Relaxed structures: Bi4STe5

Shear strain was applied to Bi4STe5 between [010] and [001]. The strain is the decrease of the right angle between them, in hundredths of a radian. Indices refer to the conventional cell of the ordered crystal (Cm). Only the atoms relaxed in the strained cells.

Bi4STe5 (Cm), relaxed in rev-vdW-DF2 (VASP):
{"group": "Cm", "cell": {"a": 20.555, "b": 4.358, "c": 7.533, "beta": 97.16}, "sites": [["Bi", "2a", 0.1955, 0.5, 0.9087], ["Bi", "2a", 0.2005, 0, 0.4082], ["Bi", "2a", 0.4932, 0, 0.5185], ["Bi", "2a", 0.4952, 0.5, 0.9973], ["S", "2a", 0.4287, 0, 0.8173], ["Te", "2a", 0.093, 0.5, 0.2082], ["Te", "2a", 0.0969, 0, 0.7038], ["Te", "2a", 0.284, 0, 0.0976], ["Te", "2a", 0.2851, 0.5, 0.6101], ["Te", "2a", 0.4094, 0.5, 0.3111]]}

Bi4STe5 (Cm), +0.75% shear strain between [010] and [001], relaxed in r2SCAN+D3(BJ) (VASP):
10
Lattice="4.3311 0.0162 0 0.0281 7.4877 -0.003 -2.1703 -1.2836 10.3722" pbc="T T T"
Te 2.169 1.325 1.936
Te 0.02 5.028 2.006
Bi 2.184 6.313 4.017
Bi 0.002 2.545 4.113
Te -0.01 0.016 5.799
Te 2.166 3.842 5.817
Te 2.182 1.294 8.578
S 0.028 5.022 8.989
Bi 0.018 2.622 10.262
Bi 2.197 6.217 10.316

Bi4STe5 (Cm), +0.75% shear strain between [010] and [001], relaxed in rev-vdW-DF2 (VASP):
10
Lattice="4.3578 0.0163 0 0.0283 7.5325 -0.0008 -2.1837 -1.2882 10.1972" pbc="T T T"
Te 2.182 1.339 1.896
Te 0.02 5.053 1.975
Bi 2.199 6.352 3.986
Bi 0.004 2.562 4.09
Te -0.008 0.008 5.792
Te 2.181 3.874 5.814
Te 2.193 1.303 8.35
S 0.028 5.058 8.743
Bi 0.017 2.643 10.057
Bi 2.209 6.253 10.099

Bi4STe5 (Cm), +1.5% shear strain between [010] and [001], relaxed in r2SCAN+D3(BJ) (VASP):
10
Lattice="4.3311 0.0325 0 0.0562 7.4877 -0.003 -2.1751 -1.2917 10.3722" pbc="T T T"
Te 2.171 1.333 1.936
Te 0.04 5.027 2.006
Bi 2.203 6.321 4.016
Bi 0.005 2.545 4.114
Te -0.019 0.016 5.798
Te 2.167 3.851 5.817
Te 2.197 1.302 8.578
S 0.055 5.022 8.989
Bi 0.035 2.622 10.261
Bi -2.103 6.193 10.316

Bi4STe5 (Cm), +1.5% shear strain between [010] and [001], relaxed in rev-vdW-DF2 (VASP):
10
Lattice="4.3578 0.0327 0 0.0565 7.5325 -0.0008 -2.1885 -1.2964 10.1972" pbc="T T T"
Te 2.185 1.347 1.896
Te 0.041 5.053 1.975
Bi 2.22 6.361 3.986
Bi 0.006 2.562 4.09
Te -0.015 0.008 5.791
Te 2.182 3.883 5.814
Te 2.208 1.311 8.35
S 0.055 5.058 8.743
Bi 0.033 2.643 10.056
Bi 2.237 6.261 10.099

Bi4STe5 (Cm), +2.25% shear strain between [010] and [001], relaxed in r2SCAN+D3(BJ) (VASP):
10
Lattice="4.3311 0.0487 0 0.0842 7.4877 -0.003 -2.1799 -1.2999 10.3722" pbc="T T T"
Te 2.174 1.341 1.936
Te 0.06 5.028 2.006
Bi 2.222 6.329 4.016
Bi 0.008 2.545 4.114
Te -0.028 0.016 5.798
Te 2.168 3.859 5.817
Te 2.213 1.31 8.578
S 0.083 5.021 8.989
Bi 0.053 2.622 10.262
Bi -2.071 6.185 10.316

Bi4STe5 (Cm), +2.25% shear strain between [010] and [001], relaxed in rev-vdW-DF2 (VASP):
10
Lattice="4.3578 0.049 0 0.0848 7.5325 -0.0008 -2.1933 -1.3046 10.1972" pbc="T T T"
Te 2.189 1.355 1.896
Te 0.062 5.053 1.975
Bi 2.241 6.369 3.985
Bi 0.008 2.562 4.09
Te -0.022 0.007 5.791
Te 2.184 3.891 5.814
Te 2.222 1.319 8.35
S 0.082 5.059 8.743
Bi 0.05 2.644 10.056
Bi 2.265 6.269 10.1
